Relaxed structures from a DFT study of Ge on W's site at the top of the slip by 1/2[1-11] on (110) in W (Im-3m)

They can include metastable forms and reference structures, such as a clean host or a free molecule. Learned potentials proposed many of the starting structures, and made any amorphous part.

A guest at one site (GeW119), relaxed in r2SCAN with the slip held:
120
Lattice="7.3183 -5.1748 0 1.8296 10.3497 0 0.4574 -1.2937 22.5901" pbc="T T T"
W 5.489 -3.881 1.03
W 1.829 -1.293 1.031
W 4.575 -1.294 1.031
W 7.318 -1.294 1.03
W 0.915 1.294 1.032
W 3.659 1.293 1.03
W 6.403 1.293 1.031
W 2.745 3.882 1.029
W 5.488 3.881 1.03
W 8.233 3.881 1.029
W 1.829 6.468 1.029
W 4.575 6.469 1.033
W 7.32 -5.175 3.275
W 3.66 -2.587 3.276
W 6.402 -2.587 3.276
W 2.746 -0.001 3.276
W 5.488 0 3.276
W 8.234 -0.002 3.275
W 1.829 2.587 3.275
W 4.572 2.588 3.276
W 7.318 2.588 3.273
W 3.659 5.174 3.274
W 6.406 5.174 3.276
W 2.743 7.763 3.276
W 5.488 -3.882 5.516
W 1.833 -1.297 5.513
W 4.574 -1.294 5.53
W 7.315 -1.291 5.513
W 0.915 1.294 5.515
W 3.659 1.295 5.516
W 6.403 1.296 5.513
W 2.744 3.882 5.515
W 5.49 3.881 5.518
W 8.233 3.881 5.515
W 1.829 6.468 5.515
W 4.574 6.466 5.513
W 7.318 -5.187 7.749
W 3.664 -2.593 7.745
W 5.485 0.007 7.745
W 8.23 0.005 7.748
W 1.829 2.599 7.748
W 2.748 7.758 7.748
W 6.415 -2.594 7.761
W 2.731 0.008 7.762
W 4.576 2.586 7.753
W 7.319 2.586 7.751
W 3.659 5.177 7.75
W 6.401 5.175 7.752
W 5.497 -3.876 10.001
W 1.837 -1.344 9.985
W 4.575 -1.293 9.967
W 7.309 -1.244 9.985
Ge 0.917 1.297 9.953
W 3.652 1.285 10.002
W 6.417 1.292 9.993
W 2.73 3.88 9.987
W 5.487 3.881 9.991
W 8.245 3.885 9.988
W 1.831 6.467 10.008
W 4.561 6.47 9.992
W 6.871 -3.85 12.352
W 3.198 -1.29 12.407
W 5.951 -1.296 12.411
W 2.273 1.262 12.353
W 5.028 1.303 12.424
W 7.765 1.292 12.433
W 1.387 3.923 12.447
W 4.118 3.884 12.422
W 6.861 3.878 12.424
W 3.213 6.472 12.43
W 5.952 6.459 12.424
W 2.272 9.013 12.449
W 5.04 -2.592 14.642
W 7.778 -2.594 14.646
W 1.371 0.006 14.645
W 4.107 0.005 14.643
W 6.857 0 14.668
W 3.196 2.59 14.651
W 5.943 2.589 14.663
W 8.691 2.586 14.668
W 2.288 5.175 14.668
W 5.033 5.175 14.663
W 7.782 5.172 14.65
W 4.121 7.762 14.668
W 6.862 -3.88 16.886
W 3.205 -1.293 16.888
W 5.943 -1.295 16.888
W 2.286 1.293 16.887
W 5.028 1.294 16.894
W 7.774 1.293 16.898
W 1.372 3.88 16.895
W 4.116 3.881 16.896
W 6.862 3.882 16.896
W 3.203 6.47 16.899
W 5.95 6.467 16.894
W 2.288 9.058 16.895
W 5.032 -2.587 19.134
W 7.774 -2.589 19.132
W 1.374 0.001 19.133
W 4.116 0 19.134
W 6.861 -0.001 19.134
W 3.201 2.588 19.135
W 5.945 2.587 19.135
W 8.691 2.588 19.136
W 2.286 5.174 19.136
W 5.032 5.176 19.135
W 7.776 5.175 19.135
W 4.117 7.762 19.135
W 6.862 -3.881 21.379
W 3.202 -1.293 21.38
W 5.946 -1.294 21.379
W 2.286 1.294 21.379
W 5.032 1.293 21.379
W 7.775 1.294 21.379
W 1.371 3.881 21.38
W 4.116 3.881 21.379
W 6.861 3.882 21.38
W 3.203 6.469 21.38
W 5.946 6.469 21.38
W 2.288 9.056 21.379

A guest at one site (GeW119), relaxed in r2SCAN with the slip held:
120
Lattice="7.3183 -5.1748 0 1.8296 10.3497 0 0.4574 -1.2937 22.5901" pbc="T T T"
W 5.488 -3.88 1.032
W 1.831 -1.295 1.032
W 4.573 -1.294 1.03
W 7.32 -1.296 1.032
W 0.914 1.293 1.032
W 3.657 1.295 1.033
W 6.403 1.293 1.029
W 2.745 3.882 1.029
W 5.492 3.88 1.032
W 8.233 3.882 1.032
W 1.827 6.471 1.032
W 4.575 6.469 1.03
W 7.319 -5.175 3.272
W 3.659 -2.587 3.29
W 6.401 -2.585 3.268
W 2.747 -0.002 3.269
W 5.491 0.002 3.272
W 8.232 0 3.275
W 1.828 2.585 3.278
W 4.573 2.587 3.276
W 7.319 2.59 3.278
W 3.658 5.173 3.271
W 6.401 5.177 3.27
W 2.747 7.759 3.269
W 5.499 -3.889 5.531
W 1.82 -1.286 5.532
W 4.575 -1.293 5.506
W 7.315 -1.29 5.512
W 0.923 1.304 5.495
W 3.664 1.29 5.512
W 6.4 1.288 5.512
W 2.748 3.887 5.511
W 5.483 3.885 5.512
W 8.226 3.872 5.494
W 1.832 6.465 5.511
W 4.573 6.468 5.507
Ge 7.315 -5.177 7.742
W 3.659 -2.588 7.743
W 6.394 -2.561 7.745
W 2.77 0 7.745
W 5.495 0.002 7.748
W 8.234 0 7.748
W 1.822 2.581 7.738
W 4.574 2.588 7.746
W 7.326 2.595 7.738
W 3.653 5.171 7.749
W 6.378 5.176 7.745
W 2.756 7.737 7.745
W 5.489 -3.902 9.95
W 1.831 -1.275 9.953
W 4.567 -1.304 10
W 7.317 -1.295 9.985
W 0.909 1.314 10.003
W 3.664 1.292 9.98
W 6.399 1.299 9.987
W 2.75 3.875 9.989
W 5.483 3.883 9.984
W 8.239 3.863 10.005
W 1.829 6.472 9.984
W 4.581 6.477 10.001
W 6.863 -3.881 12.418
W 3.185 -1.298 12.406
W 5.946 -1.284 12.426
W 2.284 1.292 12.415
W 5.03 1.289 12.42
W 7.78 1.292 12.417
W 1.369 3.881 12.419
W 4.119 3.888 12.422
W 6.864 3.879 12.419
W 3.202 6.46 12.424
W 5.964 6.474 12.404
W 2.281 9.055 12.418
W 5.029 -2.586 14.659
W 7.776 -2.588 14.661
W 1.374 -0.002 14.658
W 4.117 0.001 14.662
W 6.863 0.001 14.663
W 3.201 2.587 14.661
W 5.946 2.588 14.661
W 8.692 2.588 14.662
W 2.285 5.173 14.663
W 5.03 5.174 14.663
W 7.774 5.178 14.659
W 4.119 7.76 14.659
W 6.86 -3.881 16.895
W 3.201 -1.294 16.896
W 5.947 -1.294 16.897
W 2.287 1.293 16.897
W 5.031 1.294 16.896
W 7.775 1.294 16.898
W 1.373 3.88 16.897
W 4.118 3.881 16.897
W 6.861 3.881 16.896
W 3.202 6.469 16.897
W 5.946 6.469 16.897
W 2.288 9.056 16.895
W 5.031 -2.587 19.137
W 7.775 -2.587 19.137
W 1.372 -0.001 19.136
W 4.117 0 19.136
W 6.861 0 19.135
W 3.202 2.586 19.135
W 5.945 2.588 19.138
W 8.69 2.588 19.137
W 2.288 5.174 19.137
W 5.031 5.175 19.136
W 7.777 5.175 19.136
W 4.116 7.763 19.137
W 6.861 -3.882 21.381
W 3.201 -1.293 21.381
W 5.945 -1.294 21.383
W 2.287 1.295 21.38
W 5.031 1.293 21.379
W 7.776 1.293 21.38
W 1.372 3.881 21.379
W 4.117 3.881 21.383
W 6.861 3.881 21.381
W 3.202 6.469 21.381
W 5.947 6.468 21.38
W 2.288 9.056 21.382

A guest at one site (GeW119), relaxed in r2SCAN with the slip held:
120
Lattice="7.3183 -5.1748 0 1.8296 10.3497 0 0.4574 -1.2937 22.5901" pbc="T T T"
W 5.486 -3.88 1.027
W 1.833 -1.295 1.027
W 4.574 -1.293 1.047
W 7.315 -1.292 1.027
W 0.915 1.294 1.028
W 3.662 1.292 1.027
W 6.406 1.296 1.029
W 2.743 3.878 1.036
W 5.489 3.881 1.032
W 8.234 3.885 1.037
W 1.829 6.468 1.033
W 4.572 6.466 1.029
W 7.309 -5.187 3.251
W 3.658 -2.586 3.266
W 6.417 -2.597 3.286
W 2.732 0.009 3.286
W 5.49 0 3.266
W 8.23 0.002 3.274
W 1.838 2.598 3.251
W 4.579 2.585 3.274
W 7.313 2.581 3.273
W 3.664 5.181 3.274
W 6.398 5.178 3.274
W 2.747 7.76 3.274
W 5.462 -3.88 5.51
W 1.839 -1.314 5.51
W 4.574 -1.293 5.51
W 7.308 -1.274 5.512
Ge 0.916 1.297 5.511
W 3.685 1.291 5.509
W 6.408 1.297 5.51
W 2.738 3.871 5.509
W 5.489 3.88 5.513
W 8.239 3.891 5.509
W 1.829 6.468 5.51
W 4.57 6.465 5.51
W 3.659 -2.587 7.75
W 6.418 -2.599 7.725
W 2.729 0.01 7.726
W 5.49 0.001 7.749
W 8.23 0.002 7.74
W 4.579 2.583 7.741
W 7.316 2.582 7.744
W 3.661 5.181 7.743
W 6.398 5.179 7.741
W 2.747 7.761 7.74
W 7.313 -5.182 7.764
W 1.835 2.595 7.764
W 5.487 -3.881 9.997
W 1.837 -1.291 9.988
W 4.575 -1.294 9.955
W 7.311 -1.295 9.988
W 0.915 1.293 9.99
W 3.662 1.292 9.997
W 6.405 1.294 9.989
W 2.744 3.878 9.971
W 5.487 3.882 9.975
W 8.233 3.885 9.969
W 1.829 6.468 9.984
W 4.573 6.469 9.99
W 6.861 -3.88 12.425
W 3.206 -1.292 12.416
W 5.941 -1.297 12.416
W 2.287 1.295 12.425
W 5.032 1.299 12.426
W 7.776 1.292 12.422
W 1.369 3.883 12.414
W 4.113 3.879 12.41
W 6.865 3.882 12.409
W 3.202 6.471 12.423
W 5.944 6.462 12.428
W 2.291 9.055 12.416
W 5.031 -2.586 14.664
W 7.774 -2.588 14.662
W 1.374 0 14.662
W 4.117 -0.001 14.663
W 6.861 -0.001 14.663
W 3.201 2.589 14.664
W 5.946 2.588 14.661
W 8.689 2.589 14.663
W 2.288 5.174 14.662
W 5.032 5.174 14.662
W 7.776 5.173 14.663
W 4.116 7.764 14.663
W 6.861 -3.881 16.897
W 3.202 -1.294 16.898
W 5.946 -1.293 16.897
W 2.286 1.294 16.897
W 5.032 1.293 16.898
W 7.776 1.294 16.896
W 1.371 3.882 16.898
W 4.117 3.88 16.896
W 6.86 3.882 16.898
W 3.203 6.468 16.897
W 5.946 6.468 16.897
W 2.287 9.056 16.897
W 5.032 -2.587 19.138
W 7.776 -2.587 19.138
W 1.372 0 19.139
W 4.116 0 19.138
W 6.861 0 19.14
W 3.202 2.588 19.136
W 5.946 2.587 19.136
W 8.69 2.587 19.136
W 2.288 5.175 19.135
W 5.031 5.175 19.141
W 7.776 5.174 19.138
W 4.116 7.762 19.139
W 6.86 -3.88 21.383
W 3.204 -1.295 21.383
W 5.945 -1.295 21.382
W 2.287 1.294 21.383
W 5.028 1.295 21.383
W 7.775 1.292 21.379
W 1.374 3.879 21.383
W 4.117 3.883 21.38
W 6.864 3.88 21.383
W 3.199 6.471 21.384
W 5.947 6.47 21.382
W 2.287 9.056 21.383

A guest at one site (GeW119), relaxed in r2SCAN with the slip held:
120
Lattice="7.3183 -5.1748 0 1.8296 10.3497 0 0.4574 -1.2937 22.5901" pbc="T T T"
W 5.501 -3.89 1.046
W 1.817 -1.285 1.047
W 4.574 -1.294 1.024
W 7.316 -1.292 1.032
W 0.924 1.306 1.011
W 3.663 1.291 1.031
W 6.398 1.288 1.03
W 2.75 3.888 1.03
W 5.485 3.883 1.031
W 8.225 3.871 1.01
W 1.832 6.466 1.031
W 4.573 6.469 1.024
Ge 7.318 -5.178 3.275
W 3.659 -2.587 3.271
W 6.395 -2.567 3.271
W 2.771 -0.002 3.269
W 5.493 0.005 3.271
W 8.233 0 3.271
W 1.823 2.576 3.271
W 4.574 2.588 3.271
W 7.325 2.599 3.271
W 3.655 5.17 3.272
W 6.377 5.178 3.27
W 2.754 7.741 3.272
W 5.501 -3.889 5.493
W 1.817 -1.285 5.493
W 4.575 -1.294 5.515
W 7.315 -1.293 5.507
W 0.925 1.305 5.528
W 3.663 1.291 5.507
W 6.399 1.288 5.508
W 2.749 3.887 5.508
W 5.485 3.883 5.507
W 8.223 3.87 5.528
W 1.833 6.467 5.507
W 4.573 6.469 5.516
W 7.319 -5.175 7.743
W 3.66 -2.588 7.724
W 6.401 -2.585 7.748
W 2.748 -0.003 7.747
W 5.489 0.002 7.742
W 8.233 0 7.741
W 1.83 2.585 7.736
W 4.574 2.588 7.741
W 7.319 2.589 7.736
W 3.658 5.174 7.742
W 6.4 5.178 7.747
W 2.747 7.76 7.748
W 5.487 -3.881 9.981
W 1.831 -1.295 9.98
W 4.574 -1.296 9.987
W 7.32 -1.295 9.98
W 0.914 1.294 9.982
W 3.656 1.297 9.981
W 6.403 1.294 9.987
W 2.744 3.883 9.987
W 5.492 3.878 9.981
W 8.234 3.88 9.982
W 1.828 6.471 9.981
W 4.574 6.471 9.987
W 6.861 -3.88 12.42
W 3.2 -1.294 12.422
W 5.946 -1.293 12.418
W 2.288 1.293 12.421
W 5.032 1.291 12.42
W 7.776 1.293 12.423
W 1.373 3.879 12.42
W 4.116 3.882 12.42
W 6.86 3.882 12.42
W 3.202 6.469 12.42
W 5.947 6.469 12.422
W 2.287 9.057 12.419
W 5.031 -2.588 14.664
W 7.775 -2.586 14.664
W 1.371 0 14.663
W 4.117 0 14.664
W 6.861 0 14.661
W 3.202 2.587 14.662
W 5.945 2.588 14.665
W 8.69 2.587 14.662
W 2.288 5.175 14.664
W 5.032 5.175 14.663
W 7.776 5.175 14.663
W 4.117 7.762 14.663
W 6.861 -3.881 16.899
W 3.2 -1.293 16.899
W 5.946 -1.294 16.901
W 2.287 1.295 16.897
W 5.032 1.293 16.896
W 7.776 1.293 16.898
W 1.372 3.88 16.896
W 4.116 3.882 16.901
W 6.862 3.88 16.898
W 3.201 6.469 16.899
W 5.946 6.468 16.899
W 2.287 9.056 16.899
W 5.031 -2.588 19.139
W 7.778 -2.589 19.14
W 1.371 -0.001 19.14
W 4.114 0.001 19.14
W 6.86 -0.001 19.137
W 3.202 2.588 19.137
W 5.949 2.587 19.14
W 8.691 2.587 19.14
W 2.286 5.177 19.14
W 5.032 5.176 19.139
W 7.774 5.176 19.14
W 4.119 7.761 19.14
W 6.857 -3.879 21.378
W 3.205 -1.296 21.379
W 5.948 -1.292 21.381
W 2.285 1.291 21.386
W 5.031 1.294 21.384
W 7.777 1.296 21.386
W 1.372 3.881 21.384
W 4.115 3.879 21.38
W 6.858 3.883 21.379
W 3.205 6.467 21.378
W 5.946 6.468 21.399
W 2.287 9.056 21.379

A guest at one site (GeW119), relaxed in r2SCAN with the slip held:
120
Lattice="7.3183 -5.1748 0 1.8296 10.3497 0 0.4574 -1.2937 22.5901" pbc="T T T"
W 5.463 -3.88 1.028
W 1.839 -1.315 1.028
W 4.574 -1.294 1.028
W 7.308 -1.272 1.029
Ge 0.916 1.297 1.026
W 3.685 1.291 1.026
W 6.407 1.298 1.028
W 2.737 3.87 1.028
W 5.488 3.88 1.028
W 8.241 3.892 1.028
W 1.829 6.468 1.028
W 4.571 6.465 1.028
W 7.309 -5.186 3.288
W 3.658 -2.587 3.275
W 6.416 -2.596 3.255
W 2.732 0.008 3.255
W 5.49 0 3.275
W 8.23 0.002 3.269
W 1.839 2.598 3.287
W 4.578 2.585 3.268
W 7.314 2.582 3.269
W 3.664 5.181 3.269
W 6.4 5.177 3.268
W 2.747 7.76 3.268
W 5.486 -3.879 5.511
W 1.832 -1.295 5.511
W 4.574 -1.294 5.492
W 7.316 -1.292 5.511
W 0.915 1.294 5.511
W 3.662 1.291 5.511
W 6.405 1.296 5.509
W 2.743 3.879 5.503
W 5.489 3.881 5.506
W 8.235 3.883 5.503
W 1.83 6.468 5.507
W 4.573 6.466 5.509
W 7.318 -5.174 7.741
W 3.66 -2.586 7.743
W 6.401 -2.587 7.741
W 2.746 -0.001 7.74
W 5.488 -0.001 7.742
W 8.234 -0.003 7.74
W 1.831 2.588 7.741
W 4.571 2.589 7.739
W 7.318 2.587 7.744
W 3.66 5.176 7.745
W 6.406 5.173 7.74
W 2.742 7.764 7.74
W 5.489 -3.882 9.985
W 1.829 -1.294 9.985
W 4.574 -1.293 9.983
W 7.319 -1.292 9.985
W 0.915 1.293 9.983
W 3.659 1.293 9.984
W 6.404 1.295 9.979
W 2.745 3.879 9.987
W 5.49 3.882 9.988
W 8.232 3.881 9.987
W 1.829 6.469 9.987
W 4.574 6.468 9.981
W 6.861 -3.879 12.422
W 3.202 -1.295 12.421
W 5.946 -1.294 12.421
W 2.287 1.295 12.422
W 5.033 1.294 12.421
W 7.777 1.291 12.421
W 1.371 3.882 12.424
W 4.116 3.882 12.422
W 6.861 3.881 12.426
W 3.201 6.469 12.424
W 5.945 6.467 12.42
W 2.286 9.056 12.423
W 5.031 -2.587 14.666
W 7.776 -2.588 14.665
W 1.372 0 14.665
W 4.116 0.001 14.664
W 6.86 0 14.667
W 3.202 2.588 14.664
W 5.946 2.587 14.662
W 8.69 2.587 14.665
W 2.287 5.176 14.662
W 5.031 5.175 14.669
W 7.776 5.174 14.665
W 4.117 7.762 14.664
W 6.86 -3.881 16.901
W 3.203 -1.294 16.901
W 5.945 -1.294 16.899
W 2.287 1.294 16.901
W 5.029 1.295 16.902
W 7.775 1.293 16.897
W 1.373 3.878 16.902
W 4.118 3.882 16.898
W 6.863 3.88 16.902
W 3.2 6.471 16.902
W 5.947 6.47 16.899
W 2.287 9.056 16.901
W 7.773 -2.585 19.135
W 1.372 0 19.137
W 4.12 -0.002 19.135
W 6.863 0.003 19.138
W 3.199 2.585 19.144
W 5.946 2.587 19.141
W 8.693 2.591 19.145
W 2.287 5.175 19.141
W 5.029 5.171 19.138
W 7.773 5.177 19.136
W 4.119 7.76 19.135
W 5.031 -2.587 19.155
W 6.875 -3.891 21.396
W 3.189 -1.284 21.397
W 5.947 -1.294 21.374
W 2.296 1.306 21.361
W 5.035 1.291 21.382
W 7.77 1.287 21.381
W 1.369 3.884 21.382
W 4.121 3.888 21.382
W 6.857 3.884 21.383
W 3.205 6.466 21.382
W 5.945 6.469 21.375
W 2.277 9.042 21.362
